Relaxed structures from a DFT study of Cu substituting for Sc at the Σ3 (112)[1-10] symmetric tilt grain boundary in L12 Al3Sc

They can include metastable forms and reference structures, such as a clean host or a free molecule. Learned potentials proposed many of the starting structures, and made any amorphous part.

A periodic cell (Al180CuSc59), relaxed in r2SCAN with the first 40 atoms held:
240
Lattice="11.5587 7.0782 0 -11.5587 7.0782 0 0 0 25.6101" pbc="T T T"
Sc 0 2.244 0.125
Sc 0 9.322 0.125
Al -7.167 4.613 0.354
Al -4.392 4.613 0.354
Al 4.392 4.613 0.354
Al 7.167 4.613 0.354
Al -1.486 4.699 0.416
Al 1.485 4.699 0.416
Al -1.486 11.777 0.416
Al 1.485 11.777 0.416
Sc -2.957 2.21 0.86
Sc 2.957 2.21 0.86
Al -5.78 9.195 0.866
Al 5.779 9.195 0.866
Sc -2.957 9.288 0.86
Sc 2.957 9.288 0.86
Al -10.169 7.025 1.826
Al -1.39 7.025 1.826
Al 1.39 7.025 1.826
Al 10.169 7.025 1.826
Al -7.186 6.944 1.862
Al -4.374 6.944 1.862
Al 4.373 6.943 1.862
Al 7.185 6.943 1.862
Al -5.78 4.835 23.697
Sc -2.883 4.805 23.654
Sc 2.883 4.805 23.654
Al 5.779 4.835 23.697
Sc -2.883 11.883 23.654
Sc 2.883 11.883 23.654
Al 0 4.733 23.753
Al 0 11.811 23.753
Al -9.997 7.127 24.718
Al -1.562 7.127 24.718
Al 1.562 7.127 24.718
Al 9.997 7.127 24.718
Al -7.208 7.172 24.718
Al -4.351 7.172 24.718
Al 4.351 7.172 24.718
Al 7.208 7.172 24.718
Al -2.9 4.56 2.747
Al 2.902 4.559 2.746
Al -2.9 11.635 2.745
Al 2.902 11.635 2.745
Sc -5.779 4.552 2.778
Sc 0.001 4.604 2.776
Sc 5.779 4.552 2.777
Sc 0.001 11.681 2.776
Al -1.424 2.207 3.413
Al 1.425 2.208 3.414
Al -1.424 9.284 3.418
Al 1.424 9.285 3.419
Al -7.221 9.265 3.474
Al -4.335 9.266 3.475
Al 4.336 9.265 3.475
Al 7.222 9.266 3.475
Al 0.001 14.04 4.349
Sc -8.671 6.943 4.354
Al -5.777 6.941 4.359
Sc -2.882 6.946 4.363
Sc 2.884 6.945 4.362
Al 5.778 6.942 4.359
Sc 8.673 6.944 4.355
Al 0.001 6.961 4.355
Al -7.223 4.587 5.232
Al -4.331 4.589 5.232
Al -1.442 4.598 5.227
Al 1.446 4.597 5.226
Al 4.335 4.588 5.232
Al 7.227 4.587 5.23
Al -1.445 11.671 5.223
Al 1.449 11.67 5.221
Al -2.884 2.226 5.983
Sc 0.001 2.229 5.972
Al 2.886 2.226 5.983
Sc -5.777 9.289 6
Al -2.88 9.303 5.992
Sc 0.001 9.303 5.987
Al 2.883 9.304 5.992
Sc 5.779 9.29 6.001
Al -10.112 6.931 6.861
Al -7.224 6.919 6.865
Al -4.321 6.923 6.871
Al -1.44 6.929 6.882
Al 1.444 6.928 6.881
Al 4.323 6.923 6.871
Al 7.227 6.921 6.864
Al 10.116 6.932 6.861
Al 0.002 11.652 7.748
Al -5.777 4.559 7.759
Sc -2.891 4.572 7.778
Al 0.003 4.575 7.76
Sc 2.896 4.571 7.778
Al 5.78 4.558 7.758
Sc -2.89 11.65 7.773
Sc 2.894 11.649 7.774
Al -1.44 2.191 8.454
Al 1.444 2.191 8.454
Al -7.224 9.26 8.464
Al -4.324 9.262 8.475
Al -1.432 9.279 8.487
Al 1.436 9.28 8.488
Al 4.326 9.262 8.475
Al 7.226 9.261 8.466
Al -8.648 6.91 9.383
Sc -5.76 6.916 9.355
Al -2.882 6.903 9.418
Sc 0.001 6.936 9.405
Al 2.885 6.901 9.42
Sc 5.761 6.916 9.354
Al 8.651 6.911 9.386
Sc 0.001 13.998 9.379
Al -1.505 11.748 10.401
Al 1.51 11.747 10.402
Al -7.191 4.638 10.51
Al -4.328 4.637 10.525
Al -1.442 4.634 10.482
Al 1.446 4.636 10.486
Al 4.333 4.636 10.526
Al 7.195 4.639 10.513
Sc -2.88 2.233 10.824
Sc 2.883 2.231 10.824
Al 0.001 2.249 10.863
Al -5.781 9.296 10.889
Sc -2.881 9.322 10.851
Sc 2.884 9.32 10.852
Al 5.783 9.297 10.889
Al 0.001 9.367 10.961
Al -10.023 7.039 11.899
Al -7.204 6.99 11.915
Al -4.304 6.972 11.933
Al 4.304 6.974 11.934
Al 7.206 6.99 11.913
Al 10.025 7.038 11.899
Al -1.478 6.943 11.968
Al 1.478 6.944 11.969
Sc 0.002 11.924 12.938
Al -1.375 2.596 13.135
Al 1.378 2.594 13.136
Al -7.189 9.602 13.133
Al 7.19 9.602 13.134
Al -1.477 9.443 13.223
Al 1.479 9.444 13.224
Al -4.396 9.556 13.15
Al 4.398 9.554 13.151
Al -5.761 4.994 13.648
Al 5.76 4.995 13.646
Sc -2.907 4.913 13.689
Sc 2.905 4.913 13.69
Sc -2.955 11.971 13.655
Sc 2.955 11.969 13.657
Cu 0 4.988 14.019
Al -10.169 7.206 14.6
Al 10.17 7.208 14.598
Al -4.364 7.241 14.674
Al -1.38 7.162 14.677
Al 1.382 7.161 14.679
Al 4.366 7.241 14.674
Al -7.182 7.253 14.651
Al 7.183 7.252 14.65
Al -2.88 2.535 15.505
Al 2.879 2.536 15.507
Sc 0 2.524 15.574
Sc -5.789 9.631 15.567
Al -2.903 9.62 15.551
Sc 0 9.571 15.593
Al 2.902 9.619 15.553
Sc 5.79 9.629 15.568
Al -1.417 11.983 16.193
Al 1.418 11.983 16.193
Al -7.222 4.91 16.269
Al -4.331 4.907 16.278
Al -1.432 4.887 16.279
Al 1.433 4.887 16.28
Al 4.33 4.906 16.278
Al 7.223 4.91 16.268
Al 0 0.134 17.137
Sc -8.68 7.227 17.142
Sc 8.679 7.228 17.14
Al -5.782 7.225 17.153
Sc -2.886 7.223 17.175
Al 0 7.206 17.187
Sc 2.886 7.223 17.178
Al 5.782 7.226 17.155
Al -1.446 2.491 18.021
Al 1.444 2.491 18.023
Al -7.234 9.577 18.021
Al -4.339 9.575 18.031
Al -1.446 9.568 18.035
Al 1.445 9.566 18.036
Al 4.338 9.573 18.031
Al 7.231 9.577 18.023
Sc 0 4.848 18.811
Sc -5.78 4.867 18.801
Al -2.885 4.852 18.805
Al 2.883 4.852 18.805
Sc 5.78 4.867 18.801
Al -2.881 11.931 18.782
Sc 0.001 11.93 18.773
Al 2.881 11.932 18.782
Al -10.119 7.212 19.666
Al -7.234 7.227 19.658
Al -4.332 7.227 19.669
Al -1.44 7.218 19.688
Al 1.439 7.217 19.689
Al 4.331 7.226 19.669
Al 7.234 7.227 19.658
Al 10.119 7.214 19.665
Sc -2.893 2.487 20.569
Al -0.001 2.475 20.554
Sc 2.891 2.487 20.569
Al -5.782 9.583 20.553
Sc -2.897 9.568 20.573
Al 0 9.561 20.56
Sc 2.895 9.567 20.574
Al 5.78 9.582 20.553
Al -1.434 4.85 21.291
Al -7.231 4.878 21.273
Al -4.331 4.875 21.277
Al 1.433 4.851 21.291
Al 4.332 4.874 21.279
Al 7.231 4.878 21.272
Al -1.433 11.931 21.28
Al 1.432 11.932 21.279
Sc -5.781 7.219 22.141
Sc 5.782 7.219 22.142
Sc 0 0.108 22.208
Al -8.656 7.212 22.189
Al -2.905 7.214 22.194
Sc 0 7.187 22.219
Al 2.904 7.213 22.194
Al 8.656 7.212 22.189
Al -1.495 2.387 23.18
Al 1.493 2.387 23.18
Al -1.496 9.467 23.184
Al 1.494 9.466 23.184
Al -7.201 9.498 23.292
Al -4.361 9.498 23.294
Al 4.358 9.497 23.295
Al 7.199 9.499 23.291

A periodic cell (Al180CuSc59), relaxed in r2SCAN with the first 40 atoms held:
240
Lattice="11.5587 7.0782 0 -11.5587 7.0782 0 0 0 25.6101" pbc="T T T"
Sc 0 2.244 0.125
Sc 0 9.322 0.125
Al -7.167 4.613 0.354
Al -4.392 4.613 0.354
Al 4.392 4.613 0.354
Al 7.167 4.613 0.354
Al -1.486 4.699 0.416
Al 1.485 4.699 0.416
Al -1.486 11.777 0.416
Al 1.485 11.777 0.416
Sc -2.957 2.21 0.86
Sc 2.957 2.21 0.86
Al -5.78 9.195 0.866
Al 5.779 9.195 0.866
Sc -2.957 9.288 0.86
Sc 2.957 9.288 0.86
Al -10.169 7.025 1.826
Al -1.39 7.025 1.826
Al 1.39 7.025 1.826
Al 10.169 7.025 1.826
Al -7.186 6.944 1.862
Al -4.374 6.944 1.862
Al 4.373 6.943 1.862
Al 7.185 6.943 1.862
Al -5.78 4.835 23.697
Sc -2.883 4.805 23.654
Sc 2.883 4.805 23.654
Al 5.779 4.835 23.697
Sc -2.883 11.883 23.654
Sc 2.883 11.883 23.654
Al 0 4.733 23.753
Al 0 11.811 23.753
Al -9.997 7.127 24.718
Al -1.562 7.127 24.718
Al 1.562 7.127 24.718
Al 9.997 7.127 24.718
Al -7.208 7.172 24.718
Al -4.351 7.172 24.718
Al 4.351 7.172 24.718
Al 7.208 7.172 24.718
Al 2.902 4.557 2.748
Al 2.901 11.636 2.749
Sc -5.779 4.552 2.779
Al -2.899 4.568 2.752
Sc 0.001 4.604 2.779
Sc 5.781 4.552 2.781
Al -2.9 11.638 2.753
Sc -0.001 11.685 2.785
Al -1.427 2.208 3.421
Al 1.423 2.208 3.42
Al -1.424 9.288 3.426
Al 1.425 9.289 3.421
Al -7.224 9.266 3.476
Al -4.333 9.271 3.486
Al 4.336 9.265 3.478
Al 7.227 9.267 3.48
Sc -8.676 6.947 4.36
Al -5.78 6.946 4.357
Sc 2.885 6.947 4.36
Al 5.783 6.939 4.362
Sc 8.677 6.944 4.372
Sc -2.882 6.962 4.391
Al 0.001 6.97 4.355
Al -0.001 14.039 4.362
Al -7.227 4.586 5.236
Al -4.328 4.594 5.233
Al -1.445 4.606 5.231
Al 1.447 4.597 5.226
Al 4.336 4.586 5.236
Al 7.23 4.581 5.244
Al -1.447 11.668 5.246
Al 1.442 11.674 5.236
Al -2.88 2.229 5.997
Sc -0.01 2.229 5.984
Al 2.875 2.229 5.992
Sc -5.782 9.288 6.012
Al -2.88 9.311 6.048
Sc -0.002 9.309 6
Al 2.887 9.308 5.994
Sc 5.792 9.287 6.002
Al -10.128 6.931 6.883
Al -7.245 6.923 6.863
Al -4.326 6.938 6.885
Al 1.447 6.939 6.87
Al 4.336 6.921 6.867
Al 7.241 6.912 6.884
Al 10.115 6.921 6.902
Al -1.445 6.96 6.907
Al 5.786 4.54 7.778
Al -5.779 4.554 7.758
Sc -2.894 4.592 7.782
Al -0.002 4.582 7.755
Sc 2.904 4.575 7.784
Al -0.015 11.63 7.799
Sc 2.878 11.649 7.795
Sc -2.894 11.65 7.809
Al -1.435 2.202 8.481
Al 1.419 2.207 8.475
Al -7.241 9.259 8.473
Al -4.33 9.263 8.528
Al 1.437 9.281 8.49
Al 4.348 9.262 8.461
Al 7.241 9.258 8.471
Al -1.468 9.287 8.624
Sc -5.81 6.899 9.318
Al -8.674 6.921 9.393
Sc 0.038 6.925 9.387
Al 2.925 6.922 9.384
Sc 5.793 6.902 9.354
Al 8.66 6.877 9.446
Al -2.903 6.986 9.424
Sc -0.013 13.994 9.438
Al -1.507 4.706 10.4
Al 1.488 4.669 10.383
Al 1.497 11.724 10.434
Al -7.186 4.641 10.508
Al 4.372 4.616 10.536
Al -4.35 4.659 10.501
Al 7.199 4.558 10.625
Al -1.573 11.587 10.578
Sc 2.852 2.247 10.841
Sc -2.876 2.253 10.843
Cu -3.183 9.227 10.812
Sc 2.937 9.316 10.834
Al -0.013 2.322 10.94
Al -5.824 9.239 10.875
Al 0.04 9.339 10.946
Al 5.804 9.298 10.883
Al -1.567 7.118 11.847
Al -10.025 7.029 11.922
Al -7.236 6.986 11.912
Al -4.373 6.998 11.896
Al 1.602 7.026 11.904
Al 4.382 6.972 11.924
Al 7.228 6.974 11.925
Al 10.009 7.009 11.936
Sc 0.004 4.862 12.932
Al -4.377 9.623 13.036
Al -1.594 9.575 12.995
Sc 0.029 11.938 13.013
Al -7.168 9.56 13.126
Al 4.412 9.559 13.148
Al -1.481 2.402 13.212
Al 1.477 2.402 13.213
Al 1.527 9.465 13.185
Al 7.186 9.561 13.153
Sc -2.959 4.925 13.612
Al 5.786 4.98 13.619
Sc 2.961 4.876 13.669
Al -5.779 4.97 13.656
Sc -2.948 12.007 13.701
Sc 2.965 11.951 13.665
Al -1.408 7.215 14.543
Al -10.151 7.16 14.635
Al 1.371 7.153 14.612
Al 10.179 7.173 14.642
Al -4.376 7.266 14.609
Al -7.181 7.24 14.652
Al 4.37 7.236 14.661
Al 7.186 7.242 14.667
Al -2.894 2.547 15.539
Al 2.905 2.527 15.541
Sc -5.77 9.629 15.54
Al -2.896 9.608 15.458
Sc -0.014 9.582 15.51
Al 2.903 9.604 15.538
Sc 0.004 2.494 15.578
Sc 5.789 9.616 15.575
Al -4.328 4.914 16.246
Al -1.416 4.912 16.165
Al 1.426 4.884 16.203
Al -1.422 11.962 16.217
Al 1.422 11.959 16.203
Al -7.217 4.898 16.265
Al 4.338 4.898 16.268
Al 7.227 4.899 16.27
Al -5.772 7.225 17.141
Sc -2.883 7.233 17.115
Al -0.006 7.214 17.127
Sc 2.876 7.212 17.147
Al 0.006 0.119 17.154
Sc -8.666 7.212 17.155
Al 5.779 7.216 17.152
Sc 8.677 7.217 17.158
Al -1.444 2.486 18.018
Al 1.448 2.479 18.021
Al -7.221 9.568 18.017
Al -4.331 9.569 18.007
Al -1.441 9.563 17.991
Al 1.438 9.561 17.999
Al 4.332 9.564 18.021
Al 7.228 9.57 18.024
Sc -0.001 4.847 18.762
Al 2.882 4.845 18.783
Sc -5.777 4.862 18.79
Al -2.88 4.852 18.77
Sc 5.781 4.86 18.794
Al -2.879 11.919 18.783
Sc 0.003 11.92 18.776
Al 2.883 11.921 18.785
Al -4.323 7.223 19.646
Al -10.116 7.207 19.669
Al -7.224 7.222 19.654
Al -1.442 7.211 19.653
Al 1.434 7.211 19.658
Al 4.325 7.22 19.656
Al 7.232 7.22 19.659
Al 10.122 7.209 19.669
Al 0.001 2.478 20.549
Al -5.776 9.576 20.541
Al -0.001 9.55 20.537
Al 5.779 9.581 20.55
Sc -2.893 2.483 20.562
Sc 2.895 2.482 20.563
Sc -2.892 9.56 20.557
Sc 2.891 9.561 20.559
Al 1.431 4.849 21.275
Al -7.226 4.871 21.272
Al -4.325 4.875 21.265
Al -1.434 4.85 21.273
Al 4.33 4.87 21.272
Al 7.23 4.868 21.271
Al -1.431 11.922 21.28
Al 1.432 11.924 21.279
Sc -5.777 7.217 22.135
Sc 5.779 7.216 22.135
Sc 0.001 0.105 22.207
Al -8.654 7.209 22.187
Al -2.902 7.209 22.18
Sc -0.001 7.185 22.203
Al 2.902 7.21 22.185
Al 8.656 7.21 22.186
Al -1.494 2.386 23.176
Al 1.493 2.386 23.176
Al -1.494 9.465 23.173
Al 1.494 9.464 23.174
Al -7.2 9.496 23.287
Al -4.359 9.498 23.281
Al 4.359 9.497 23.285
Al 7.199 9.498 23.284

A periodic cell (Al180CuSc59), relaxed in r2SCAN with the first 40 atoms held:
240
Lattice="11.5587 7.0782 0 -11.5587 7.0782 0 0 0 25.6101" pbc="T T T"
Sc 0 2.244 0.125
Sc 0 9.322 0.125
Al -7.167 4.613 0.354
Al -4.392 4.613 0.354
Al 4.392 4.613 0.354
Al 7.167 4.613 0.354
Al -1.486 4.699 0.416
Al 1.485 4.699 0.416
Al -1.486 11.777 0.416
Al 1.485 11.777 0.416
Sc -2.957 2.21 0.86
Sc 2.957 2.21 0.86
Al -5.78 9.195 0.866
Al 5.779 9.195 0.866
Sc -2.957 9.288 0.86
Sc 2.957 9.288 0.86
Al -10.169 7.025 1.826
Al -1.39 7.025 1.826
Al 1.39 7.025 1.826
Al 10.169 7.025 1.826
Al -7.186 6.944 1.862
Al -4.374 6.944 1.862
Al 4.373 6.943 1.862
Al 7.185 6.943 1.862
Al -5.78 4.835 23.697
Sc -2.883 4.805 23.654
Sc 2.883 4.805 23.654
Al 5.779 4.835 23.697
Sc -2.883 11.883 23.654
Sc 2.883 11.883 23.654
Al 0 4.733 23.753
Al 0 11.811 23.753
Al -9.997 7.127 24.718
Al -1.562 7.127 24.718
Al 1.562 7.127 24.718
Al 9.997 7.127 24.718
Al -7.208 7.172 24.718
Al -4.351 7.172 24.718
Al 4.351 7.172 24.718
Al 7.208 7.172 24.718
Al -2.901 4.574 2.746
Al 2.899 4.572 2.743
Al -2.9 11.65 2.74
Al 2.902 11.652 2.744
Sc -5.78 4.564 2.778
Sc 0 4.618 2.779
Sc 5.777 4.562 2.774
Sc 0.001 11.695 2.776
Al -1.423 2.222 3.407
Al 1.422 2.223 3.41
Al -1.423 9.298 3.406
Al 1.422 9.301 3.41
Al -7.225 9.279 3.47
Al -4.337 9.28 3.469
Al 4.334 9.28 3.47
Al 7.221 9.282 3.469
Sc 8.675 6.97 4.349
Al 0.001 14.064 4.349
Sc -8.675 6.968 4.358
Al -5.781 6.962 4.354
Sc -2.885 6.968 4.36
Al -0.002 6.984 4.351
Sc 2.88 6.968 4.355
Al 5.777 6.965 4.35
Al -7.226 4.615 5.231
Al -4.334 4.614 5.229
Al -1.446 4.624 5.225
Al 1.44 4.624 5.223
Al 4.326 4.611 5.219
Al 7.222 4.613 5.212
Al -1.442 11.703 5.21
Al 1.447 11.701 5.22
Al -2.883 2.258 5.984
Sc -0.001 2.261 5.977
Al 2.88 2.255 5.991
Sc -5.782 9.316 5.997
Al -2.884 9.33 5.981
Sc -0.003 9.338 5.975
Al 2.877 9.336 5.988
Sc 5.775 9.32 5.998
Al 7.229 6.965 6.841
Al -10.119 6.97 6.87
Al -7.234 6.956 6.865
Al -4.331 6.954 6.862
Al -1.441 6.968 6.873
Al 1.433 6.97 6.87
Al 4.318 6.959 6.851
Al 10.121 6.977 6.857
Al 5.771 4.601 7.716
Sc -2.891 11.692 7.713
Al 0.003 11.704 7.734
Al -5.783 4.594 7.758
Sc -2.896 4.614 7.769
Al -0.004 4.62 7.754
Sc 2.887 4.613 7.759
Sc 2.891 11.69 7.769
Al -1.436 2.247 8.48
Al 1.434 2.247 8.485
Al -7.23 9.305 8.479
Al -4.336 9.309 8.467
Al -1.432 9.33 8.476
Al 1.424 9.329 8.485
Al 4.321 9.304 8.473
Al 7.225 9.302 8.471
Sc -5.781 6.955 9.344
Sc 5.766 6.958 9.314
Al -8.66 6.955 9.393
Al -2.906 6.958 9.395
Sc -0.007 6.986 9.413
Al 2.894 6.958 9.384
Al 8.652 6.953 9.353
Sc -0.004 14.065 9.402
Al 7.162 4.642 10.275
Al -1.475 11.769 10.288
Al -1.506 4.7 10.393
Al 1.487 4.693 10.372
Al 1.479 11.773 10.394
Al -7.202 4.662 10.485
Al -4.361 4.667 10.5
Al 4.348 4.664 10.469
Sc -2.889 9.373 10.841
Sc -2.892 2.254 10.854
Sc 2.891 2.275 10.864
Al -5.765 9.322 10.908
Al 5.774 9.324 10.895
Sc 2.873 9.354 10.856
Al -0.005 2.347 10.951
Al -0.021 9.425 10.969
Al 7.193 6.924 11.887
Al -10.011 7.019 11.924
Al -7.209 6.986 11.922
Al -4.352 7.006 11.926
Al -1.56 7.05 11.926
Al 1.555 7.035 11.918
Al 4.359 6.979 11.911
Al 9.948 6.995 11.908
Cu -3.046 11.812 12.425
Sc 0.001 4.831 12.938
Sc -0.108 11.919 12.959
Al -1.48 2.339 13.229
Al 1.487 2.37 13.23
Al 1.464 9.476 13.23
Al 4.393 9.536 13.167
Al 7.172 9.472 13.173
Al -7.111 9.556 13.167
Al -4.318 9.686 13.199
Al -1.562 9.528 13.259
Sc 3.004 4.874 13.649
Sc -2.966 4.855 13.656
Al -5.78 4.952 13.673
Al 5.964 4.981 13.703
Sc 2.949 11.945 13.659
Al -10.21 7.116 14.627
Al -1.399 7.13 14.636
Al 1.393 7.13 14.625
Al 10.126 7.079 14.625
Al -7.172 7.214 14.661
Al -4.349 7.235 14.66
Al 4.44 7.198 14.652
Al 7.26 7.166 14.685
Al 2.921 2.515 15.546
Al 2.903 9.581 15.548
Al -2.89 2.49 15.551
Sc 0.016 2.465 15.592
Sc 0.003 9.515 15.603
Sc -5.768 9.581 15.609
Al -2.893 9.585 15.595
Sc 5.782 9.591 15.592
Al -1.413 4.852 16.204
Al 1.44 4.857 16.209
Al -1.444 11.913 16.166
Al 1.401 11.925 16.202
Al -7.224 4.872 16.273
Al -4.335 4.872 16.268
Al 4.371 4.871 16.28
Al 7.274 4.861 16.253
Sc -8.679 7.185 17.147
Sc 2.905 7.182 17.146
Al -0.002 0.085 17.153
Al -5.772 7.183 17.158
Sc -2.878 7.171 17.179
Al 0.008 7.158 17.157
Al 5.803 7.186 17.163
Sc 8.69 7.189 17.189
Al -1.435 2.452 18.029
Al 1.454 2.453 18.032
Al -7.222 9.542 18.041
Al -1.433 9.52 18.041
Al 1.452 9.527 18.03
Al 4.336 9.539 18.033
Al 7.231 9.54 18.035
Al -4.332 9.532 18.05
Sc -5.774 4.836 18.803
Al -2.877 4.816 18.796
Sc 0.004 4.814 18.78
Al 2.888 4.822 18.789
Sc 5.784 4.835 18.815
Al -2.873 11.893 18.792
Sc 0.009 11.891 18.788
Al 2.885 11.901 18.79
Al -10.114 7.187 19.673
Al -7.231 7.199 19.665
Al -4.325 7.198 19.673
Al -1.431 7.185 19.681
Al 1.448 7.183 19.673
Al 4.331 7.201 19.664
Al 7.233 7.198 19.67
Al 10.13 7.184 19.679
Sc -2.888 2.464 20.569
Al 0.007 2.457 20.557
Sc 2.898 2.469 20.574
Sc -2.889 9.544 20.57
Al 0.005 9.533 20.558
Sc 2.895 9.547 20.571
Al -5.777 9.561 20.564
Al 5.782 9.563 20.56
Al -1.428 4.83 21.286
Al 1.435 4.834 21.283
Al -7.227 4.857 21.277
Al -4.327 4.855 21.277
Al 4.331 4.858 21.28
Al 7.233 4.856 21.279
Al -1.428 11.908 21.287
Al 1.435 11.911 21.285
Sc -5.779 7.204 22.145
Sc 5.782 7.206 22.143
Sc 0.002 0.095 22.213
Al -8.654 7.202 22.19
Al -2.901 7.201 22.19
Sc 0.004 7.172 22.215
Al 2.905 7.202 22.189
Al 8.658 7.201 22.191
Al -1.492 2.383 23.179
Al 1.494 2.382 23.18
Al -1.492 9.461 23.178
Al 1.494 9.461 23.179
Al -7.2 9.494 23.29
Al -4.359 9.494 23.285
Al 4.36 9.494 23.29
Al 7.199 9.495 23.288
